Relaxed structures from a DFT study of these cases:
- an inhibitor layer of ethanol (bound by EtOH → C2H5O* + ½ H2) on bare Mo(110)
- a full inhibitor layer of ethanol (bound by EtOH → C2H5O* + ½ H2) on bare Mo(110)

They can include metastable forms and reference structures, such as a clean host or a free molecule. Learned potentials proposed many of the starting structures, and made any amorphous part.

A slab (C14H35Mo88O7), relaxed in r2SCAN+rVV10 with the first 44 atoms held:
144
Lattice="12.9631 0 0 -6.1003 11.8623 0 0 0 25" pbc="T T F"
Mo 6.482 0 6
Mo 9.15 0.539 6
Mo 11.819 1.078 6
Mo 1.525 1.618 6
Mo 4.194 2.157 6
Mo 6.863 2.696 6
Mo 9.532 3.235 6
Mo -0.762 3.774 6
Mo 1.906 4.314 6
Mo 4.575 4.853 6
Mo 7.244 5.392 6
Mo -3.05 5.931 6
Mo -0.381 6.47 6
Mo 2.288 7.01 6
Mo 4.957 7.549 6
Mo 7.625 8.088 6
Mo -2.669 8.627 6
Mo 0 9.166 6
Mo 2.669 9.706 6
Mo 5.338 10.245 6
Mo -4.957 10.784 6
Mo -2.288 11.323 6
Mo 0 0 8.223
Mo 2.669 0.539 8.223
Mo 5.338 1.078 8.223
Mo 8.007 1.618 8.223
Mo 10.676 2.157 8.223
Mo 0.381 2.696 8.223
Mo 3.05 3.235 8.223
Mo 5.719 3.774 8.223
Mo 8.388 4.314 8.223
Mo -1.906 4.853 8.223
Mo 0.763 5.392 8.223
Mo 3.431 5.931 8.223
Mo 6.1 6.47 8.223
Mo 8.769 7.01 8.223
Mo -1.525 7.549 8.223
Mo 1.144 8.088 8.223
Mo 3.813 8.627 8.223
Mo 6.482 9.166 8.223
Mo -3.813 9.706 8.223
Mo -1.144 10.245 8.223
Mo 1.525 10.784 8.223
Mo 4.194 11.323 8.223
Mo 4.577 4.837 10.439
Mo 7.255 5.403 10.444
Mo 9.913 5.919 10.434
Mo -0.381 6.493 10.435
Mo 5.335 10.258 10.443
Mo 0.379 11.85 10.446
Mo 9.17 0.56 10.471
Mo 11.826 1.075 10.457
Mo 1.544 1.627 10.484
Mo 4.202 2.149 10.466
Mo 6.877 2.693 10.461
Mo 9.529 3.237 10.473
Mo -0.754 3.772 10.459
Mo 1.917 4.319 10.475
Mo 2.283 7.007 10.481
Mo 4.947 7.552 10.457
Mo 7.624 8.101 10.463
Mo -2.686 8.628 10.462
Mo -0.007 9.173 10.466
Mo 2.648 9.685 10.47
Mo -4.964 10.773 10.455
Mo -2.288 11.331 10.454
Mo 0.013 0.085 12.634
Mo 2.57 0.457 12.62
Mo 5.324 1.16 12.611
Mo 7.877 1.559 12.624
Mo 0.306 2.69 12.609
Mo 5.724 3.856 12.559
Mo -1.88 4.897 12.553
Mo 0.753 5.379 12.632
Mo 3.458 5.975 12.643
Mo 6.085 6.399 12.561
Mo 8.755 6.956 12.633
Mo -1.512 7.478 12.565
Mo 3.947 8.705 12.635
Mo 6.491 9.102 12.626
Mo -3.711 9.761 12.64
Mo -1.152 10.159 12.609
Mo 1.587 10.87 12.611
Mo 4.122 11.246 12.606
Mo 10.737 2.203 12.728
Mo 3.106 3.339 12.722
Mo 8.449 4.342 12.653
Mo 1.118 7.994 12.727
O 8.165 8.548 14.028
O 11.282 0.432 14.089
O 3.683 1.556 14.054
O 8.98 2.706 14.052
O 1.375 3.824 14.074
O 2.872 7.568 14.077
O 0.491 9.778 14.056
C 8.309 8.36 15.446
C 11.197 0.112 15.481
C 3.738 1.286 15.46
C 8.894 2.7 15.49
C 1.333 3.908 15.506
C 2.942 7.558 15.511
C 0.419 10.079 15.456
H 0.109 11.128 15.544
H 4.006 0.229 15.576
H 7.184 4.01 15.6
H 0.085 5.665 15.594
H 4.384 5.956 15.637
H -3.656 7.937 15.613
H 5.23 10.889 15.571
H 5.743 2.006 15.732
H -0.805 4.151 15.659
H 8.744 4.833 15.724
H 5.085 7.577 15.661
H -1.553 9.276 15.735
H 10.185 0.346 15.826
H 8.365 1.786 15.784
H 2.251 4.419 15.822
H 7.566 7.615 15.75
H -4.109 10.401 15.842
H 0.277 0.633 15.874
H 2.733 1.421 15.873
H 9.916 2.65 15.879
H 1.351 2.888 15.9
H 2.084 6.977 15.871
H 2.833 8.591 15.851
H 1.428 9.999 15.873
H 4.498 3.237 15.972
C 8.194 3.932 16.011
C 0.11 4.647 15.995
C 4.242 6.975 16.011
H -0.255 8.112 16.022
H 7.13 10.058 16.026
C 4.744 2.185 16.141
H -0.871 1.942 16.181
C -0.55 9.156 16.156
C -4.832 9.658 16.192
C 12.246 0.865 16.265
H 8.13 3.888 17.102
H 0.116 4.691 17.088
H 4.243 6.958 17.105
H 4.759 1.991 17.217
H -0.583 9.381 17.225
H 12.206 0.585 17.321
H -4.691 9.497 17.264

A slab (C16H40Mo88O8), relaxed in r2SCAN+rVV10 with the first 44 atoms held:
152
Lattice="12.9631 0 0 -6.1003 11.8623 0 0 0 25" pbc="T T F"
Mo 6.482 0 6
Mo 9.15 0.539 6
Mo 11.819 1.078 6
Mo 1.525 1.618 6
Mo 4.194 2.157 6
Mo 6.863 2.696 6
Mo 9.532 3.235 6
Mo -0.762 3.774 6
Mo 1.906 4.314 6
Mo 4.575 4.853 6
Mo 7.244 5.392 6
Mo -3.05 5.931 6
Mo -0.381 6.47 6
Mo 2.288 7.01 6
Mo 4.957 7.549 6
Mo 7.625 8.088 6
Mo -2.669 8.627 6
Mo 0 9.166 6
Mo 2.669 9.706 6
Mo 5.338 10.245 6
Mo -4.957 10.784 6
Mo -2.288 11.323 6
Mo 0 0 8.223
Mo 2.669 0.539 8.223
Mo 5.338 1.078 8.223
Mo 8.007 1.618 8.223
Mo 10.676 2.157 8.223
Mo 0.381 2.696 8.223
Mo 3.05 3.235 8.223
Mo 5.719 3.774 8.223
Mo 8.388 4.314 8.223
Mo -1.906 4.853 8.223
Mo 0.763 5.392 8.223
Mo 3.431 5.931 8.223
Mo 6.1 6.47 8.223
Mo 8.769 7.01 8.223
Mo -1.525 7.549 8.223
Mo 1.144 8.088 8.223
Mo 3.813 8.627 8.223
Mo 6.482 9.166 8.223
Mo -3.813 9.706 8.223
Mo -1.144 10.245 8.223
Mo 1.525 10.784 8.223
Mo 4.194 11.323 8.223
Mo 9.148 0.524 10.44
Mo 6.857 2.692 10.445
Mo 9.543 3.209 10.424
Mo 9.903 5.929 10.446
Mo -2.686 8.619 10.436
Mo 2.684 9.725 10.419
Mo 11.82 1.053 10.465
Mo 1.532 1.595 10.451
Mo 4.184 2.167 10.45
Mo -0.749 3.782 10.458
Mo 1.9 4.314 10.461
Mo 4.567 4.875 10.456
Mo 7.269 5.393 10.452
Mo -0.385 6.462 10.482
Mo 2.281 7.006 10.479
Mo 4.941 7.543 10.453
Mo 7.609 8.071 10.508
Mo 0.01 9.169 10.474
Mo 5.332 10.253 10.464
Mo -4.967 10.775 10.455
Mo -2.262 11.343 10.477
Mo 0.396 11.86 10.464
Mo 10.564 2.147 12.527
Mo 5.735 3.731 12.547
Mo 2.558 0.486 12.624
Mo 7.998 1.713 12.571
Mo 0.289 2.695 12.616
Mo 3.112 3.245 12.619
Mo 8.36 4.37 12.643
Mo -1.968 4.773 12.593
Mo 3.395 5.824 12.645
Mo -1.564 7.506 12.629
Mo 1.207 8.14 12.563
Mo 3.861 8.592 12.613
Mo 6.547 9.129 12.561
Mo -3.73 9.783 12.603
Mo -1.204 10.204 12.589
Mo 1.564 10.842 12.63
Mo -0.006 0.126 12.698
Mo 5.374 1.144 12.731
Mo 0.8 5.44 12.733
Mo 6.079 6.37 12.702
Mo 8.882 7.046 12.748
Mo 4.172 11.209 12.667
O -0.393 4.256 14.05
O 3.625 1.597 14.079
O 7.74 5.846 14.137
O 4.466 7.019 14.082
O 0.029 7.153 14.068
O 8.116 8.733 14.066
O -0.094 11.34 14.054
O 5.55 11.388 14.309
H 11.253 1.328 15.233
C -0.181 7.549 15.429
H -0.375 8.628 15.425
C 11.334 0.258 15.486
C 3.444 1.567 15.498
C -0.614 4.138 15.46
C 7.691 5.582 15.545
C 4.431 7.024 15.516
C 8.132 9.098 15.454
H -5.039 10.17 15.496
C -0.032 11.371 15.49
H -1.542 3.572 15.591
H 9.051 3.921 15.573
H 3.555 8.988 15.646
H -2.708 9.319 15.604
H 1.525 9.894 15.61
H 2.095 11.565 15.633
H 2.374 1.653 15.69
H 0.607 2.424 15.729
H 6.818 4.938 15.714
H 5.305 8.988 15.691
H 5.902 0.541 15.807
H 3.855 3.657 15.784
H 9.823 5.496 15.789
H 3.542 6.472 15.832
H -1.096 7.062 15.782
H 4.247 11.795 15.836
H 3.762 0.586 15.863
H 5.274 2.626 15.941
H 1.478 3.95 15.92
H -0.771 5.139 15.864
H 5.305 6.477 15.878
H 7.311 8.569 15.95
H -0.85 10.755 15.879
C 8.942 4.903 16.042
H 1.88 7.747 15.953
C 4.422 8.444 16.032
C 1.308 10.894 15.989
C 0.536 3.437 16.128
H 7.531 6.533 16.063
H -3.292 7.713 16.05
C -3.512 8.78 16.111
H 0.399 0.296 16.213
C 4.205 2.692 16.162
H 1.212 6.148 16.294
C 0.997 7.218 16.306
C 12.361 0.053 16.58
H 6.263 10.881 16.928
H 8.89 4.78 17.128
H 4.391 8.458 17.125
H 1.323 10.873 17.083
H 4.061 2.658 17.246
H 0.381 3.383 17.209
H -3.543 9.078 17.163
H 0.794 7.525 17.336
H 12.136 0.702 17.43
